Relaxed crystal structures

KRhF4 (Cmcm), relaxed in r2SCAN:
{"group": "Cmcm", "cell": {"a": 4.002, "b": 12.486, "c": 7.517}, "sites": [["K", "4c", 0, 0.2737, 0.25], ["Rh", "4a", 0, 0, 0], ["F", "4b", 0, 0.5, 0], ["F", "4c", 0, 0.0526, 0.25], ["F", "8f", 0, 0.1536, 0.555]]}

MgRhF7 (Imma), relaxed in r2SCAN:
{"group": "Imma", "cell": {"a": 7.188, "b": 11.037, "c": 6.532}, "sites": [["Mg", "4c", 0.25, 0.25, 0.25], ["Rh", "4b", 0, 0, 0.5], ["F", "4e", 0, 0.25, 0.1652], ["F", "8h", 0, 0.4669, 0.7714], ["F", "16j", 0.1893, 0.3821, 0.4602]]}

SrRhF6 (R-3m), relaxed in r2SCAN:
{"group": "R-3m", "cell": {"a": 7.224, "c": 6.974}, "sites": [["Sr", "3b", 0, 0, 0.5], ["Rh", "3a", 0, 0, 0], ["F", "18h", 0.1197, -0.1197, 0.1708]]}

Li2RhF7 (P42/m), relaxed in PBE:
{"group": "P4_2/m", "cell": {"a": 7.818, "c": 5.437}, "sites": [["Li", "4j", 0.1531, 0.0863, 0], ["Rh", "2c", 0, 0.5, 0], ["F", "2e", 0, 0, 0.25], ["F", "4j", 0.1813, 0.3385, 0], ["F", "8k", 0.3687, 0.1061, 0.2542]]}
